Relaxed structures from a DFT study of CF3C(O)CC(CF3)O adsorbed on Rh(111)

They can include metastable forms and reference structures, such as a clean host or a free molecule. Learned potentials proposed many of the starting structures, and made any amorphous part.

A slab (C5F6O2Rh100), relaxed in rev-vdW-DF2 with the first 50 atoms held:
113
Lattice="13.4753 0 0 -6.7377 11.67 0 0 0 25" pbc="T T F"
Rh 0 1.556 6
Rh 2.695 1.556 6
Rh 5.39 1.556 6
Rh 8.085 1.556 6
Rh 10.78 1.556 6
Rh -1.347 3.89 6
Rh 1.348 3.89 6
Rh 4.043 3.89 6
Rh 6.738 3.89 6
Rh 9.433 3.89 6
Rh -2.695 6.224 6
Rh 0 6.224 6
Rh 2.695 6.224 6
Rh 5.39 6.224 6
Rh 8.085 6.224 6
Rh -4.043 8.558 6
Rh -1.347 8.558 6
Rh 1.348 8.558 6
Rh 4.043 8.558 6
Rh 6.738 8.558 6
Rh -5.39 10.892 6
Rh -2.695 10.892 6
Rh 0 10.892 6
Rh 2.695 10.892 6
Rh 5.39 10.892 6
Rh 1.348 0.778 8.2
Rh 4.043 0.778 8.2
Rh 6.738 0.778 8.2
Rh 9.433 0.778 8.2
Rh 12.128 0.778 8.2
Rh 0 3.112 8.2
Rh 2.695 3.112 8.2
Rh 5.39 3.112 8.2
Rh 8.085 3.112 8.2
Rh 10.78 3.112 8.2
Rh -1.347 5.446 8.2
Rh 1.348 5.446 8.2
Rh 4.043 5.446 8.2
Rh 6.738 5.446 8.2
Rh 9.433 5.446 8.2
Rh -2.695 7.78 8.2
Rh 0 7.78 8.2
Rh 2.695 7.78 8.2
Rh 5.39 7.78 8.2
Rh 8.085 7.78 8.2
Rh -4.043 10.114 8.2
Rh -1.347 10.114 8.2
Rh 1.348 10.114 8.2
Rh 4.043 10.114 8.2
Rh 6.738 10.114 8.2
Rh -1.344 2.329 10.367
Rh 1.341 2.329 10.366
Rh 4.037 2.328 10.354
Rh 6.739 2.329 10.357
Rh 9.441 2.327 10.361
Rh -2.696 4.667 10.356
Rh -0.001 4.668 10.356
Rh 2.696 4.668 10.353
Rh 5.393 4.667 10.351
Rh 8.086 4.667 10.354
Rh -4.045 7.005 10.359
Rh -1.349 7.004 10.357
Rh 1.347 7.004 10.358
Rh 4.046 7.007 10.355
Rh 6.739 7.009 10.366
Rh -2.702 9.338 10.359
Rh -0.001 9.339 10.359
Rh 2.7 9.339 10.36
Rh 5.396 9.341 10.373
Rh 8.077 9.339 10.38
Rh -6.736 11.668 10.382
Rh -4.058 11.664 10.383
Rh -1.355 11.667 10.363
Rh 1.354 11.669 10.362
Rh 4.06 11.659 10.386
Rh 2.719 1.563 12.519
Rh 5.396 1.554 12.528
Rh 8.085 1.555 12.528
Rh 10.764 1.561 12.528
Rh -1.359 3.915 12.519
Rh 1.366 3.92 12.515
Rh 4.048 3.886 12.525
Rh 6.74 3.88 12.525
Rh 9.433 3.888 12.528
Rh -2.693 6.226 12.527
Rh 0.002 6.231 12.525
Rh 2.699 6.228 12.525
Rh 5.383 6.196 12.514
Rh 8.097 6.196 12.518
Rh 6.747 8.491 12.55
Rh -4.022 8.558 12.527
Rh -1.344 8.559 12.527
Rh 1.345 8.559 12.527
Rh 4.02 8.552 12.521
Rh -2.695 10.889 12.535
Rh 0.002 10.891 12.532
Rh 2.697 10.888 12.536
Rh 0.005 1.628 12.559
Rh -5.401 10.886 12.661
Rh 5.399 10.919 12.661
C 6.734 10.896 14.316
O 0.227 1.596 14.612
O 6.487 8.527 14.598
C 0.435 0.403 14.996
C 6.298 9.718 14.997
F 2.575 0.797 15.939
F 4.168 9.33 15.958
C 1.342 0.325 16.246
C 5.406 9.793 16.257
F -5.248 10.729 16.698
F 5.271 11.056 16.718
F 0.849 1.079 17.244
F 5.904 9.03 17.245

A slab (C5F6O2Rh100), relaxed in rev-vdW-DF2 with the first 50 atoms held:
113
Lattice="13.4753 0 0 -6.7377 11.67 0 0 0 25" pbc="T T F"
Rh 0 1.556 6
Rh 2.695 1.556 6
Rh 5.39 1.556 6
Rh 8.085 1.556 6
Rh 10.78 1.556 6
Rh -1.347 3.89 6
Rh 1.348 3.89 6
Rh 4.043 3.89 6
Rh 6.738 3.89 6
Rh 9.433 3.89 6
Rh -2.695 6.224 6
Rh 0 6.224 6
Rh 2.695 6.224 6
Rh 5.39 6.224 6
Rh 8.085 6.224 6
Rh -4.043 8.558 6
Rh -1.347 8.558 6
Rh 1.348 8.558 6
Rh 4.043 8.558 6
Rh 6.738 8.558 6
Rh -5.39 10.892 6
Rh -2.695 10.892 6
Rh 0 10.892 6
Rh 2.695 10.892 6
Rh 5.39 10.892 6
Rh 1.348 0.778 8.2
Rh 4.043 0.778 8.2
Rh 6.738 0.778 8.2
Rh 9.433 0.778 8.2
Rh 12.128 0.778 8.2
Rh 0 3.112 8.2
Rh 2.695 3.112 8.2
Rh 5.39 3.112 8.2
Rh 8.085 3.112 8.2
Rh 10.78 3.112 8.2
Rh -1.347 5.446 8.2
Rh 1.348 5.446 8.2
Rh 4.043 5.446 8.2
Rh 6.738 5.446 8.2
Rh 9.433 5.446 8.2
Rh -2.695 7.78 8.2
Rh 0 7.78 8.2
Rh 2.695 7.78 8.2
Rh 5.39 7.78 8.2
Rh 8.085 7.78 8.2
Rh -4.043 10.114 8.2
Rh -1.347 10.114 8.2
Rh 1.348 10.114 8.2
Rh 4.043 10.114 8.2
Rh 6.738 10.114 8.2
Rh -1.347 7.001 10.345
Rh -0.001 0 10.356
Rh 2.694 0.003 10.356
Rh 5.391 0.006 10.357
Rh 8.091 0.008 10.354
Rh 10.782 0.01 10.37
Rh 1.342 2.335 10.359
Rh 4.044 2.338 10.358
Rh 6.745 2.338 10.362
Rh 9.44 2.345 10.377
Rh 12.12 2.332 10.38
Rh -2.689 4.663 10.367
Rh -0.009 4.662 10.376
Rh 2.689 4.666 10.362
Rh 5.398 4.668 10.362
Rh 8.103 4.657 10.389
Rh -4.028 6.989 10.388
Rh 1.32 6.985 10.397
Rh 4.038 6.995 10.358
Rh 6.748 6.995 10.361
Rh -2.696 9.34 10.354
Rh 0.002 9.339 10.351
Rh 2.694 9.332 10.351
Rh 5.389 9.332 10.353
Rh 8.085 9.334 10.354
Rh 0.029 1.533 12.526
Rh 2.703 1.555 12.526
Rh 5.391 1.564 12.527
Rh 8.066 1.557 12.522
Rh 1.379 3.88 12.529
Rh 4.056 3.894 12.531
Rh 6.747 3.892 12.539
Rh 2.691 6.222 12.53
Rh 5.388 6.226 12.529
Rh 8.079 6.236 12.532
Rh -2.703 6.336 12.537
Rh 4.044 8.548 12.525
Rh -4.056 8.588 12.523
Rh -1.335 8.625 12.51
Rh 1.352 8.567 12.527
Rh 6.735 8.558 12.527
Rh -5.386 10.89 12.528
Rh -2.696 10.909 12.524
Rh 0.008 10.908 12.524
Rh 2.688 10.866 12.514
Rh 5.401 10.863 12.519
Rh 10.78 1.481 12.57
Rh -1.308 3.81 12.644
Rh -0.026 6.247 12.59
Rh 9.451 3.954 12.68
C 10.831 3.909 14.232
O -1.492 6.082 14.272
O 10.4 1.59 14.626
C -1.56 4.77 14.586
C 10.298 2.808 14.972
F 0.626 4.868 15.549
C -0.631 4.41 15.751
F -0.559 3.073 15.943
F 8.267 2.535 16.173
C 9.508 3.06 16.271
F 9.393 4.378 16.529
F -1.086 4.967 16.897
F 10.128 2.474 17.316

A slab (C5F6O2Rh100), relaxed in rev-vdW-DF2 with the first 50 atoms held:
113
Lattice="13.4753 0 0 -6.7377 11.67 0 0 0 25" pbc="T T F"
Rh 0 1.556 6
Rh 2.695 1.556 6
Rh 5.39 1.556 6
Rh 8.085 1.556 6
Rh 10.78 1.556 6
Rh -1.347 3.89 6
Rh 1.348 3.89 6
Rh 4.043 3.89 6
Rh 6.738 3.89 6
Rh 9.433 3.89 6
Rh -2.695 6.224 6
Rh 0 6.224 6
Rh 2.695 6.224 6
Rh 5.39 6.224 6
Rh 8.085 6.224 6
Rh -4.043 8.558 6
Rh -1.347 8.558 6
Rh 1.348 8.558 6
Rh 4.043 8.558 6
Rh 6.738 8.558 6
Rh -5.39 10.892 6
Rh -2.695 10.892 6
Rh 0 10.892 6
Rh 2.695 10.892 6
Rh 5.39 10.892 6
Rh 1.348 0.778 8.2
Rh 4.043 0.778 8.2
Rh 6.738 0.778 8.2
Rh 9.433 0.778 8.2
Rh 12.128 0.778 8.2
Rh 0 3.112 8.2
Rh 2.695 3.112 8.2
Rh 5.39 3.112 8.2
Rh 8.085 3.112 8.2
Rh 10.78 3.112 8.2
Rh -1.347 5.446 8.2
Rh 1.348 5.446 8.2
Rh 4.043 5.446 8.2
Rh 6.738 5.446 8.2
Rh 9.433 5.446 8.2
Rh -2.695 7.78 8.2
Rh 0 7.78 8.2
Rh 2.695 7.78 8.2
Rh 5.39 7.78 8.2
Rh 8.085 7.78 8.2
Rh -4.043 10.114 8.2
Rh -1.347 10.114 8.2
Rh 1.348 10.114 8.2
Rh 4.043 10.114 8.2
Rh 6.738 10.114 8.2
Rh -1.341 7.007 10.349
Rh 8.086 0.006 10.36
Rh 10.779 0.011 10.359
Rh 1.342 2.333 10.36
Rh 4.041 2.332 10.357
Rh 6.739 2.338 10.359
Rh -1.351 2.354 10.389
Rh 9.431 2.355 10.384
Rh -2.699 4.675 10.35
Rh -0.02 4.66 10.385
Rh 2.688 4.666 10.36
Rh 5.395 4.668 10.36
Rh 8.089 4.669 10.362
Rh -4.037 6.994 10.351
Rh 1.34 6.994 10.356
Rh 4.047 6.999 10.36
Rh 6.754 6.992 10.381
Rh -5.372 9.321 10.389
Rh -2.714 9.323 10.385
Rh -0.01 9.331 10.356
Rh 2.693 9.335 10.356
Rh 5.398 9.33 10.359
Rh -4.046 11.666 10.36
Rh -1.352 11.663 10.36
Rh 6.736 11.668 10.36
Rh 0.008 1.538 12.53
Rh 5.383 1.546 12.528
Rh 8.07 1.543 12.534
Rh 10.77 1.519 12.53
Rh 2.696 1.555 12.527
Rh 1.357 3.887 12.526
Rh 4.034 3.886 12.528
Rh 6.714 3.869 12.527
Rh -2.662 6.239 12.539
Rh 0.006 6.234 12.523
Rh 2.693 6.222 12.53
Rh 5.373 6.216 12.53
Rh -1.338 8.56 12.523
Rh 1.346 8.556 12.525
Rh 4.031 8.555 12.525
Rh 6.705 8.568 12.527
Rh -5.399 10.904 12.532
Rh -2.692 10.9 12.53
Rh 0.001 10.889 12.529
Rh 2.687 10.879 12.527
Rh 5.382 10.885 12.526
Rh -1.352 3.869 12.609
Rh 9.419 3.856 12.642
Rh 8.049 6.226 12.618
Rh -4.059 8.558 12.626
C 9.704 5.584 14.101
O -1.941 4.067 14.535
O -4.195 7.91 14.543
C 10.217 4.285 14.595
C 8.799 6.662 14.574
F 6.841 5.549 15.482
F 10.048 2.163 15.646
F 8.269 3.419 15.728
C 9.618 3.446 15.737
C 7.746 6.533 15.698
F 7.052 7.685 15.817
F 10.019 3.923 16.936
F 8.346 6.286 16.885
